Relaxed structures from a DFT study of B on Si's site next to C on N's site in Si3N4 (P63/m)

They can include metastable forms and reference structures, such as a clean host or a free molecule. Learned potentials proposed many of the starting structures, and made any amorphous part.

A periodic cell (BCN95Si71, charge -1, net moment 1 μB), relaxed in DD-r2SCAN (24.8% exact exchange):
168
Lattice="0 -13.1054 0 11.3496 -6.5527 0 -3.7832 6.5527 11.5686" pbc="T T T"
N 8.581 -15.271 0.722
Si 5.363 -14.619 0.728
Si 9.982 -14.261 0.717
N 5.181 -12.902 0.725
N 8.934 -11.154 0.726
N 1.371 -11.146 0.723
Si -0.209 -10.448 0.725
Si 7.359 -10.445 0.739
N 0.005 -8.741 0.707
N 4.79 -8.717 0.713
Si 1.584 -8.06 0.709
Si 6.184 -7.696 0.73
N 1.4 -6.343 0.717
N 8.958 -6.344 0.73
N 5.158 -4.571 0.717
Si 3.573 -3.89 0.722
N 0.996 -2.159 0.74
N 3.777 -2.182 0.724
Si 2.395 -1.153 0.732
N 7.557 -8.735 0.773
Si 9.154 -8.058 0.811
N 10.338 -17.488 2.168
Si 7.785 -15.776 2.173
N 6.203 -15.069 2.171
N 2.386 -13.308 2.172
N 9.973 -13.323 2.16
Si 5.162 -11.957 2.175
Si 2.205 -11.593 2.17
Si 9.777 -11.606 2.171
N 6.561 -10.96 2.174
N 3.788 -10.919 2.169
Si 3.995 -9.207 2.168
N 2.413 -8.508 2.158
N 6.124 -6.734 2.156
Si 1.367 -5.389 2.165
Si 8.957 -5.442 2.205
Si 5.989 -5.024 2.167
N -0.004 -4.353 2.166
N 2.778 -4.393 2.167
N 7.581 -4.375 2.178
Si 0.157 -2.622 2.199
N 9.964 -8.452 2.263
N 8.582 -15.264 3.62
Si 5.372 -14.622 3.622
Si 9.984 -14.255 3.616
N 5.182 -12.906 3.619
N 8.937 -11.247 3.616
N 1.376 -11.142 3.615
Si 7.405 -10.464 3.617
Si -0.207 -10.449 3.614
N 0.007 -8.739 3.612
N 4.788 -8.699 3.61
C 7.709 -8.68 3.615
Si 1.585 -8.057 3.608
B 9.196 -8.008 3.615
Si 6.205 -7.673 3.612
N 9.023 -6.401 3.614
N 1.398 -6.339 3.612
N 5.159 -4.569 3.614
Si 3.575 -3.889 3.615
N 1.035 -2.176 3.615
N 3.788 -2.182 3.618
Si 2.409 -1.153 3.617
Si 8.956 -5.442 5.024
Si 0.158 -2.622 5.031
N -1.385 -1.899 4.966
Si 5.163 -11.958 5.063
Si 2.205 -11.594 5.06
N 6.562 -10.96 5.06
N 3.788 -10.919 5.061
Si 3.996 -9.208 5.052
N 2.414 -8.508 5.058
N -1.377 -6.771 5.073
N 6.125 -6.734 5.069
Si 1.367 -5.388 5.059
Si -1.573 -5.053 5.061
Si 5.989 -5.024 5.062
N -0.004 -4.353 5.063
N 2.777 -4.393 5.062
N 7.581 -4.375 5.054
Si 7.784 -2.67 5.067
N 6.202 -1.964 5.073
N 2.386 -0.203 5.061
N -1.011 2.17 5.06
Si 9.154 -8.057 6.419
N 8.578 -15.27 6.519
N 5.182 -12.903 6.514
N 8.934 -11.154 6.506
N 1.372 -11.146 6.506
Si -0.209 -10.449 6.502
Si 7.359 -10.446 6.495
N 0.005 -8.741 6.515
N 4.793 -8.718 6.506
N 7.558 -8.735 6.457
Si 1.584 -8.06 6.504
Si -1.37 -7.709 6.515
Si 6.186 -7.695 6.493
N 1.4 -6.342 6.506
N 8.958 -6.344 6.498
N 5.157 -4.571 6.512
Si 3.573 -3.889 6.508
N 0.996 -2.159 6.491
N 3.776 -2.182 6.514
Si 5.363 -1.514 6.52
Si 2.395 -1.153 6.502
N 6.554 -10.939 7.949
N 6.159 -6.757 7.948
Si 0.193 -2.655 7.931
N -1.385 -1.961 7.91
Si -2.412 1.147 7.936
N -1.013 2.164 7.95
Si 5.16 -11.958 7.958
N 3.784 -10.923 7.956
Si 3.991 -9.214 7.95
N 2.414 -8.51 7.953
N -1.401 -6.761 7.961
Si 1.372 -5.399 7.953
Si -1.585 -5.042 7.952
Si 5.982 -5.038 7.953
N -0.003 -4.367 7.954
N 2.77 -4.387 7.957
N 7.565 -4.366 7.956
Si 7.769 -2.659 7.965
N 6.19 -1.959 7.975
N 2.378 -0.207 7.952
Si 2.2 1.509 7.951
Si 7.356 -10.445 9.397
N -0.003 -8.737 9.402
N 4.793 -8.717 9.398
N 7.563 -8.738 9.38
Si 1.581 -8.062 9.4
Si -1.381 -7.704 9.408
Si 6.19 -7.702 9.392
N 1.402 -6.345 9.401
N -2.416 -4.595 9.4
N 5.149 -4.595 9.402
Si 3.573 -3.892 9.406
N 1.001 -2.163 9.385
N 3.777 -2.184 9.416
Si -2.202 -1.51 9.365
Si 5.363 -1.511 9.433
Si 2.4 -1.151 9.398
N -2.384 0.207 9.388
N 5.185 0.207 9.409
N 1.369 1.961 9.397
Si -0.21 2.659 9.396
N -2.781 4.391 9.415
N 3.783 -10.919 10.844
N 6.554 -10.941 10.845
Si 3.991 -9.213 10.847
N 2.413 -8.51 10.846
N 6.166 -6.76 10.84
Si -1.584 -5.043 10.846
Si 5.982 -5.042 10.849
N -0.001 -4.369 10.843
N 7.564 -4.368 10.843
Si 0.203 -2.659 10.835
N -1.374 -1.957 10.824
N 2.374 -0.205 10.844
Si -2.412 1.15 10.837
Si 2.2 1.514 10.845
N -1.013 2.164 10.842
Si 5.157 -11.958 10.86
N -1.405 -6.759 10.851
Si 1.375 -5.402 10.851
N 2.77 -4.384 10.853
Si 7.759 -2.655 10.868
N 6.18 -1.962 10.889

A periodic cell (BCN95Si71, charge +1, net moment 1 μB), relaxed in r2SCAN:
168
Lattice="0 -13.173 0 11.4081 -6.5865 0 -3.8027 6.5865 11.6245" pbc="T T T"
N 8.625 -15.354 0.725
Si 5.401 -14.688 0.734
Si 10.027 -14.336 0.713
N 5.228 -12.958 0.742
N 1.378 -11.204 0.722
N 8.989 -11.208 0.734
Si -0.204 -10.5 0.714
N -0.001 -8.785 0.681
N 4.816 -8.754 0.716
Si 1.585 -8.101 0.69
N 1.405 -6.379 0.712
N 9.012 -6.362 0.729
N 5.185 -4.633 0.739
Si 3.6 -3.917 0.728
N 1.022 -2.179 0.735
N 3.81 -2.198 0.73
Si 2.425 -1.159 0.729
Si 7.411 -10.497 0.77
Si 9.22 -8.07 0.828
Si 6.231 -7.749 0.763
N 7.628 -8.78 0.879
N 10.396 -17.576 2.17
Si 7.825 -15.851 2.184
N 6.242 -15.148 2.183
N 2.401 -13.376 2.177
N 10.015 -13.389 2.167
Si 5.18 -12.016 2.199
Si 2.212 -11.655 2.176
Si 9.833 -11.669 2.175
N 3.803 -10.972 2.182
N 6.598 -10.983 2.234
Si 3.992 -9.255 2.161
N 2.41 -8.555 2.151
N 6.215 -6.804 2.229
Si 1.381 -5.427 2.169
Si 9.003 -5.434 2.179
Si 6.024 -5.063 2.196
N -0.002 -4.379 2.175
N 2.788 -4.419 2.176
N 7.621 -4.402 2.204
Si 0.225 -2.663 2.199
N 10.1 -8.403 2.312
N 8.627 -15.339 3.637
Si 5.403 -14.713 3.637
Si 10.033 -14.328 3.628
N 5.17 -12.997 3.628
N 1.373 -11.206 3.629
N 9.005 -11.245 3.632
Si -0.205 -10.494 3.624
N 0.002 -8.781 3.62
N 4.765 -8.74 3.624
Si 1.588 -8.1 3.616
B 9.754 -7.756 3.609
N 1.405 -6.375 3.627
N 9.105 -6.432 3.623
N 5.18 -4.572 3.626
Si 3.581 -3.907 3.631
N 1.097 -2.214 3.618
N 3.816 -2.201 3.64
Si 2.455 -1.15 3.628
Si 7.415 -10.62 3.719
Si 6.134 -7.682 3.717
C 7.415 -8.87 4.407
N -1.26 -1.794 4.917
Si 0.251 -2.665 5.044
Si 5.122 -12.096 5.101
Si 2.195 -11.661 5.085
N 6.594 -11.219 5.115
N 3.793 -10.994 5.088
Si 3.98 -9.281 5.075
N 2.412 -8.559 5.081
N -1.395 -6.797 5.091
N 6.048 -6.69 5.114
Si 1.389 -5.431 5.087
Si 8.991 -5.421 5.058
Si -1.558 -5.079 5.08
Si 5.99 -4.979 5.096
N 0.009 -4.376 5.085
N 2.793 -4.42 5.093
N 7.612 -4.385 5.065
Si 7.823 -2.662 5.091
N 6.23 -1.975 5.106
N 2.396 -0.207 5.086
N -1.016 2.18 5.078
N 7.568 -8.8 5.958
Si 9.275 -8.041 6.364
N 1.37 -11.209 6.541
N 9.004 -11.185 6.531
Si 7.388 -10.622 6.495
Si -0.211 -10.498 6.536
N -0.003 -8.784 6.539
N 4.813 -8.787 6.53
Si 1.584 -8.103 6.538
Si -1.381 -7.746 6.545
Si 6.124 -7.684 6.49
N 1.406 -6.377 6.543
N 8.979 -6.367 6.511
N 1.019 -2.175 6.521
Si 2.419 -1.15 6.543
N 8.62 -15.344 6.551
N 5.154 -13.005 6.571
N 5.181 -4.553 6.564
Si 3.575 -3.906 6.555
N 3.786 -2.199 6.554
Si 5.382 -1.548 6.57
N -1.425 -1.978 7.873
Si 5.165 -12.031 7.996
N 3.797 -10.981 7.995
N 6.587 -10.991 7.966
Si 3.997 -9.269 7.996
N 2.423 -8.552 7.991
N -1.412 -6.793 7.995
N 6.207 -6.804 7.962
Si 1.382 -5.43 8.002
Si -1.581 -5.072 7.996
Si 6.016 -5.052 7.991
N -0.002 -4.388 7.988
N 2.78 -4.409 8.012
N 7.606 -4.389 7.985
Si 0.195 -2.673 7.955
Si 7.811 -2.668 8.007
N 6.222 -1.977 8.029
N 2.389 -0.209 8.001
Si -2.423 1.164 7.98
Si 2.203 1.513 7.997
N -1.017 2.17 7.986
N 7.599 -8.786 9.315
Si 7.402 -10.506 9.427
N -0.002 -8.784 9.442
N 4.816 -8.766 9.439
Si 6.212 -7.749 9.425
N -2.424 -4.616 9.44
N 5.175 -4.633 9.448
N 0.986 -2.156 9.417
Si -2.216 -1.514 9.375
N -2.394 0.205 9.42
Si -0.208 2.671 9.444
Si 1.588 -8.101 9.45
Si -1.385 -7.745 9.451
N 1.413 -6.374 9.458
Si 3.593 -3.915 9.467
N 3.797 -2.197 9.489
Si 5.393 -1.52 9.494
Si 2.411 -1.158 9.455
N 5.223 0.209 9.455
N 1.375 1.96 9.454
N -2.794 4.415 9.46
N -1.393 -1.971 10.846
Si 5.186 -12.009 10.899
N 3.801 -10.976 10.901
N 6.591 -10.987 10.88
Si 4.007 -9.26 10.9
N 2.427 -8.552 10.901
N -1.404 -6.793 10.9
N 6.202 -6.803 10.88
Si 1.389 -5.422 10.914
Si -1.586 -5.07 10.898
Si 6.018 -5.075 10.898
N 0.003 -4.385 10.897
N 2.79 -4.391 10.933
N 7.606 -4.394 10.89
Si 0.2 -2.667 10.879
Si 7.808 -2.674 10.917
N 2.407 -0.221 10.922
Si -2.418 1.155 10.885
Si 2.214 1.507 10.908
N -1.013 2.171 10.896
N 6.218 -1.97 10.967

A periodic cell (BCN95Si71), relaxed in r2SCAN:
168
Lattice="0 -13.173 0 11.4081 -6.5865 0 -3.8027 6.5865 11.6245" pbc="T T T"
N 8.624 -15.351 0.723
Si 5.39 -14.69 0.733
Si 10.03 -14.338 0.712
N 5.225 -12.959 0.737
N 1.377 -11.204 0.725
N 8.975 -11.224 0.724
Si -0.21 -10.504 0.722
N 0.002 -8.788 0.688
N 4.804 -8.754 0.715
Si 1.587 -8.1 0.705
Si 6.212 -7.743 0.747
N 1.404 -6.376 0.719
N 9.018 -6.379 0.739
N 5.184 -4.619 0.731
Si 3.595 -3.915 0.729
N 3.793 -2.194 0.73
Si 2.397 -1.161 0.741
Si 7.4 -10.503 0.752
N 7.59 -8.785 0.842
Si 9.192 -8.1 0.843
N 0.971 -2.153 0.76
N 10.392 -17.582 2.176
Si 7.825 -15.86 2.183
N 6.237 -15.15 2.18
N 2.398 -13.374 2.183
N 10.021 -13.393 2.163
Si 5.188 -12.012 2.194
Si 2.214 -11.653 2.18
Si 9.826 -11.67 2.173
N 3.806 -10.972 2.182
N 6.598 -10.981 2.215
Si 4.005 -9.254 2.173
N 2.42 -8.552 2.163
N 6.195 -6.794 2.199
Si 9.006 -5.474 2.22
Si 1.371 -5.416 2.174
Si 6.028 -5.057 2.188
N -0.011 -4.375 2.179
N 2.787 -4.418 2.176
N 7.625 -4.404 2.195
Si 0.136 -2.636 2.228
N 9.955 -8.527 2.336
N 8.625 -15.339 3.637
Si 5.399 -14.707 3.636
Si 10.035 -14.33 3.628
N 5.191 -12.986 3.628
N 8.99 -11.288 3.631
N 1.378 -11.201 3.632
Si -0.209 -10.502 3.628
N 0.005 -8.784 3.623
N 4.809 -8.753 3.627
Si 1.591 -8.098 3.622
N 1.406 -6.373 3.628
N 9.049 -6.44 3.646
N 5.182 -4.571 3.621
Si 3.584 -3.904 3.628
N 1.06 -2.197 3.623
N 3.807 -2.194 3.639
Si 2.43 -1.155 3.631
Si 7.436 -10.555 3.682
B 9.274 -8.033 3.729
Si 6.199 -7.699 3.678
C 7.722 -8.734 4.118
Si 8.991 -5.446 5.048
N -1.289 -1.85 4.995
Si 5.152 -12.062 5.088
Si 2.202 -11.659 5.086
N 6.581 -11.11 5.081
N 3.798 -10.988 5.086
Si 4.003 -9.274 5.071
N 2.427 -8.554 5.08
N -1.385 -6.803 5.093
N 6.075 -6.711 5.086
Si 1.385 -5.424 5.084
Si -1.559 -5.08 5.077
Si 6.001 -4.997 5.084
N 0.01 -4.375 5.086
N 2.795 -4.416 5.089
N 7.612 -4.382 5.082
Si 7.824 -2.668 5.094
Si 0.218 -2.644 5.058
N 6.232 -1.97 5.101
N 2.396 -0.207 5.089
N -1.02 2.183 5.083
N 7.617 -8.771 5.987
Si 9.277 -8.053 6.41
N 1.374 -11.205 6.542
N 8.993 -11.2 6.528
Si 7.4 -10.56 6.468
Si -0.211 -10.499 6.534
N 0.004 -8.785 6.543
N 4.829 -8.779 6.528
Si 1.591 -8.102 6.535
Si -1.376 -7.747 6.546
Si 6.169 -7.7 6.465
N 1.41 -6.377 6.54
N 8.992 -6.365 6.53
Si 3.582 -3.904 6.547
N 1.024 -2.179 6.534
Si 2.418 -1.153 6.543
N 8.621 -15.342 6.555
N 5.191 -12.983 6.556
N 5.18 -4.572 6.552
N 3.795 -2.193 6.552
Si 5.39 -1.532 6.562
N 6.594 -10.96 7.949
N 6.22 -6.811 7.948
N -1.415 -1.977 7.919
Si 5.185 -12.015 7.99
N 3.804 -10.976 7.991
Si 4.008 -9.262 7.988
N 2.429 -8.55 7.989
N -1.412 -6.796 7.999
Si 1.38 -5.429 7.995
Si -1.59 -5.074 7.991
Si 6.019 -5.062 7.982
N -0.006 -4.391 7.99
N 2.78 -4.408 8.002
N 7.605 -4.387 7.994
Si 0.196 -2.675 7.965
Si 7.809 -2.668 8.011
N 6.221 -1.972 8.025
N 2.393 -0.206 8
Si -2.422 1.165 7.981
Si 2.21 1.517 7.995
N -1.017 2.177 7.99
N 7.603 -8.782 9.332
Si 7.401 -10.502 9.424
N -0.003 -8.781 9.444
N 4.816 -8.761 9.438
Si 1.589 -8.102 9.446
Si 6.216 -7.746 9.418
N -2.429 -4.621 9.44
N 5.172 -4.642 9.438
N 0.991 -2.163 9.426
Si -2.214 -1.508 9.397
N -2.394 0.211 9.431
N 5.233 0.216 9.45
N 1.377 1.968 9.449
Si -0.208 2.674 9.445
Si -1.39 -7.746 9.457
N 1.411 -6.376 9.451
Si 3.593 -3.915 9.455
N 3.795 -2.196 9.477
Si 5.39 -1.516 9.49
Si 2.409 -1.158 9.451
N -2.802 4.417 9.471
Si 5.19 -12.018 10.913
N 3.805 -10.979 10.899
N 6.591 -10.987 10.882
Si 4.008 -9.262 10.899
N 2.423 -8.555 10.9
N -1.414 -6.796 10.907
N 6.205 -6.804 10.875
Si 1.383 -5.426 10.907
Si -1.593 -5.073 10.9
Si 6.013 -5.077 10.895
N -0.003 -4.39 10.895
N 2.784 -4.398 10.915
N 7.6 -4.391 10.896
Si 0.195 -2.671 10.884
Si 7.789 -2.667 10.93
N -1.393 -1.969 10.862
N 2.396 -0.214 10.909
Si -2.423 1.16 10.892
Si 2.215 1.515 10.904
N -1.017 2.176 10.897
N 6.196 -1.979 10.962

A periodic cell (BCN95Si71, charge -1, net moment 1 μB), relaxed in r2SCAN:
168
Lattice="0 -13.173 0 11.4081 -6.5865 0 -3.8027 6.5865 11.6245" pbc="T T T"
N 8.625 -15.348 0.725
Si 5.391 -14.694 0.731
Si 10.033 -14.335 0.721
N 5.209 -12.969 0.729
N 1.378 -11.204 0.727
N 8.98 -11.212 0.73
Si -0.211 -10.502 0.729
Si 7.397 -10.5 0.743
N 0.005 -8.786 0.71
N 4.815 -8.762 0.717
Si 1.592 -8.102 0.713
Si 6.216 -7.735 0.735
N 1.408 -6.376 0.72
N 9.005 -6.377 0.734
N 5.184 -4.595 0.721
Si 3.592 -3.91 0.725
N 1.001 -2.17 0.743
N 3.796 -2.193 0.728
Si 2.407 -1.158 0.735
N 7.596 -8.78 0.778
Si 9.202 -8.099 0.814
N 10.392 -17.579 2.178
Si 7.825 -15.857 2.184
N 6.236 -15.146 2.181
N 2.398 -13.377 2.183
N 10.024 -13.391 2.17
Si 5.189 -12.019 2.186
Si 2.216 -11.653 2.181
Si 9.827 -11.665 2.182
N 3.807 -10.975 2.18
N 6.595 -11.017 2.185
Si 4.015 -9.254 2.179
N 2.426 -8.552 2.169
N 6.156 -6.769 2.166
Si 9.003 -5.471 2.216
Si 1.374 -5.417 2.175
Si 6.02 -5.05 2.178
N -0.004 -4.375 2.176
N 2.792 -4.416 2.177
N 7.62 -4.398 2.188
Si 0.158 -2.635 2.21
N 10.015 -8.496 2.275
N 8.626 -15.341 3.637
Si 5.4 -14.697 3.639
Si 10.035 -14.329 3.634
N 5.209 -12.973 3.636
N 8.983 -11.304 3.633
N 1.382 -11.2 3.632
Si -0.208 -10.503 3.631
Si 7.444 -10.513 3.634
N 0.007 -8.784 3.63
N 4.814 -8.743 3.628
C 7.75 -8.724 3.632
Si 1.593 -8.098 3.626
B 9.239 -8.051 3.632
Si 6.24 -7.715 3.63
N 1.406 -6.372 3.629
N 9.069 -6.435 3.632
N 5.185 -4.593 3.632
Si 3.593 -3.909 3.632
N 1.039 -2.187 3.633
N 3.807 -2.194 3.635
Si 2.421 -1.159 3.634
Si 9.002 -5.47 5.048
N -1.392 -1.909 4.99
Si 5.19 -12.02 5.087
Si 2.217 -11.653 5.084
N 3.808 -10.975 5.086
N 6.596 -11.017 5.084
Si 4.017 -9.255 5.076
N 2.427 -8.552 5.082
N -1.385 -6.805 5.098
N 6.156 -6.769 5.093
Si 1.374 -5.416 5.084
Si -1.581 -5.079 5.085
Si 6.02 -5.05 5.086
N -0.004 -4.375 5.087
N 2.792 -4.416 5.087
N 7.62 -4.397 5.079
Si 7.824 -2.684 5.091
Si 0.158 -2.635 5.055
N 6.235 -1.973 5.098
N 2.398 -0.204 5.085
N -1.017 2.18 5.084
N 5.209 -12.97 6.545
N 1.378 -11.204 6.538
N 8.98 -11.211 6.537
Si -0.21 -10.503 6.533
Si 7.397 -10.501 6.525
N 0.005 -8.786 6.547
N 4.818 -8.763 6.538
N 7.597 -8.78 6.487
Si 1.592 -8.101 6.535
Si 9.202 -8.099 6.45
Si -1.377 -7.749 6.547
Si 6.218 -7.734 6.524
N 1.408 -6.375 6.538
N 9.004 -6.377 6.529
N 5.183 -4.596 6.543
Si 3.592 -3.909 6.54
N 1.001 -2.17 6.522
N 3.795 -2.193 6.545
Si 2.407 -1.158 6.534
N 8.622 -15.347 6.55
Si 5.391 -1.522 6.551
N -1.392 -1.97 7.948
Si 5.186 -12.02 7.997
N 3.803 -10.979 7.994
N 6.588 -10.996 7.987
Si 4.012 -9.261 7.989
N 2.427 -8.553 7.992
N -1.409 -6.795 7.999
N 6.191 -6.791 7.986
Si 1.379 -5.427 7.992
Si -1.593 -5.068 7.99
Si 6.013 -5.064 7.991
N -0.003 -4.39 7.993
N 2.784 -4.41 7.995
N 7.604 -4.389 7.994
Si 0.194 -2.668 7.97
Si 7.809 -2.672 8.004
N 6.223 -1.968 8.013
N 2.39 -0.208 7.991
Si -2.424 1.153 7.975
Si 2.212 1.517 7.99
N -1.019 2.174 7.988
Si 7.394 -10.5 9.442
N -0.003 -8.782 9.447
N 4.818 -8.761 9.444
N 7.602 -8.783 9.424
Si 1.589 -8.104 9.445
Si 6.221 -7.741 9.437
N 1.41 -6.378 9.447
N -2.429 -4.619 9.445
N 5.175 -4.619 9.447
N 1.007 -2.173 9.431
Si -2.213 -1.518 9.41
Si 2.412 -1.156 9.444
N -2.395 0.207 9.433
N 1.375 1.971 9.442
Si -0.212 2.673 9.441
Si -1.388 -7.744 9.453
Si 3.591 -3.912 9.451
N 3.796 -2.195 9.463
Si 5.391 -1.519 9.479
N 5.212 0.207 9.454
N -2.796 4.415 9.46
Si 5.183 -12.02 10.913
N 3.802 -10.976 10.897
N 6.587 -10.998 10.897
Si 4.011 -9.261 10.899
N 2.426 -8.554 10.899
N -1.412 -6.794 10.904
N 6.197 -6.795 10.893
Si 1.382 -5.43 10.903
Si -1.592 -5.069 10.899
Si 6.012 -5.068 10.901
N -0.001 -4.391 10.896
N 2.784 -4.408 10.906
N 7.603 -4.39 10.895
Si 0.204 -2.672 10.888
Si 7.799 -2.669 10.92
N -1.38 -1.967 10.876
N 6.212 -1.972 10.941
N 2.386 -0.206 10.897
Si -2.424 1.156 10.889
Si 2.211 1.521 10.898
N -1.018 2.174 10.895
